Relaxed structures: Im-3m Li(110) on Pm-3m LuMg(110)

9 cells of Li(110) on 4 of LuMg(110), with [1-11] along [1-12]; the film is strained by +0.7% and +0.7% in the plane and −0.5% along its normal. The learned potential PET-MAD placed the film on the substrate, for up to three pairs of terminations. DFT then relaxed up to 6 Å on each side of the interface, with the rest of the substrate held and the rest of the film rigid, and the same atoms of each slab alone.

The interface (Li45Lu20Mg20), relaxed in r2SCAN+rVV10:
85
Lattice="7.4193 5.2462 0 -7.4193 5.2462 0 0 0 35.84" pbc="T T F"
Mg -1.853 2.622 6.657
Mg 1.856 2.622 6.657
Mg -1.853 7.869 6.657
Mg 1.857 7.869 6.657
Lu -7.416 5.245 6.876
Lu -3.707 5.245 6.876
Lu 0.003 5.245 6.876
Lu 3.713 5.245 6.876
Lu -3.711 2.623 9.264
Lu -0.001 2.623 9.264
Lu 3.709 2.623 9.264
Lu -0.001 7.87 9.264
Mg -5.563 5.245 9.39
Mg -1.854 5.245 9.39
Mg 1.856 5.245 9.39
Mg 5.566 5.245 9.39
Lu 0 0 11.92
Mg -1.855 2.623 11.92
Mg 1.855 2.623 11.92
Lu -3.71 5.246 11.92
Lu 0 5.246 11.92
Lu 3.71 5.246 11.92
Mg -1.855 7.869 11.92
Mg 1.855 7.869 11.92
Lu -0.012 2.63 14.533
Lu 3.721 2.636 14.53
Mg -5.549 5.261 14.497
Mg -1.855 5.256 14.484
Mg 1.838 5.252 14.496
Mg 5.564 5.256 14.504
Lu -3.708 2.632 14.553
Lu -0.004 7.881 14.552
Lu -7.389 5.25 17.026
Lu 3.677 5.281 17.023
Mg 1.863 2.637 17.091
Lu -3.673 5.245 17.057
Lu -0.04 5.268 17.055
Mg -1.83 2.582 17.186
Mg -1.884 7.942 17.18
Mg 1.846 7.885 17.152
Li 0.432 2.087 19.546
Li 3.539 7.567 19.538
Li 0.135 8.24 19.541
Li 3.275 3.266 19.556
Li 5.565 5.303 19.719
Li -1.543 3.989 19.79
Li -5.115 5.098 19.809
Li 1.372 5.476 19.811
Li -2.211 6.57 19.789
Li -2.116 1.739 22.102
Li -3.167 4.5 22.143
Li 3 5.103 22.098
Li -6.778 5.482 22.086
Li -0.564 6.107 22.142
Li 1.843 7.93 22.083
Li -1.665 8.845 22.091
Li 0.42 3.402 22.161
Li -4.205 7.182 22.155
Li -0.624 0.967 24.539
Li 1.849 2.716 24.539
Li -1.448 3.882 24.539
Li 4.323 4.465 24.539
Li -4.745 5.048 24.539
Li 1.025 5.631 24.539
Li -2.272 6.797 24.539
Li 3.498 7.38 24.539
Li 0.201 8.545 24.539
Li 0.196 3.291 26.947
Li -3.101 4.457 26.947
Li 2.669 5.04 26.947
Li -6.399 5.622 26.947
Li -0.628 6.205 26.947
Li 5.142 6.788 26.947
Li -3.926 7.371 26.947
Li 1.845 7.954 26.947
Li -1.453 9.12 26.947
Li -0.633 0.967 29.301
Li 1.84 2.716 29.301
Li -1.457 3.882 29.301
Li 4.314 4.465 29.301
Li -4.755 5.048 29.301
Li 1.016 5.631 29.301
Li -2.282 6.796 29.301
Li 3.489 7.379 29.301
Li 0.192 8.545 29.301

The strained slab of Im-3m Li(110) alone (Li45), relaxed in r2SCAN+rVV10:
45
Lattice="7.4193 5.2462 0 -7.4193 5.2462 0 0 0 23.04" pbc="T T F"
Li -0.628 0.989 6.761
Li 1.845 2.737 6.761
Li -1.453 3.903 6.761
Li 4.318 4.486 6.761
Li -4.75 5.069 6.761
Li 1.021 5.652 6.761
Li -2.277 6.818 6.761
Li 3.494 7.401 6.761
Li 0.196 8.566 6.761
Li 0.202 3.315 9.114
Li -3.096 4.481 9.114
Li 2.675 5.063 9.114
Li -6.393 5.646 9.114
Li -0.623 6.229 9.114
Li 5.148 6.812 9.114
Li -3.92 7.395 9.114
Li 1.851 7.978 9.114
Li -1.447 9.144 9.114
Li -0.619 0.988 11.517
Li 1.854 2.736 11.517
Li -1.443 3.902 11.517
Li 4.327 4.485 11.517
Li -4.741 5.068 11.517
Li 1.03 5.651 11.517
Li -2.268 6.817 11.517
Li 3.503 7.4 11.517
Li 0.206 8.566 11.517
Li 0.201 3.311 13.925
Li -3.097 4.477 13.925
Li 2.674 5.06 13.925
Li -6.394 5.643 13.925
Li -0.623 6.226 13.925
Li 5.147 6.809 13.925
Li -3.921 7.391 13.925
Li 1.85 7.974 13.925
Li -1.448 9.14 13.925
Li -0.628 0.987 16.279
Li 1.845 2.736 16.279
Li -1.452 3.902 16.279
Li 4.318 4.485 16.279
Li -4.75 5.068 16.279
Li 1.021 5.651 16.279
Li -2.277 6.817 16.279
Li 3.494 7.4 16.279
Li 0.196 8.565 16.279
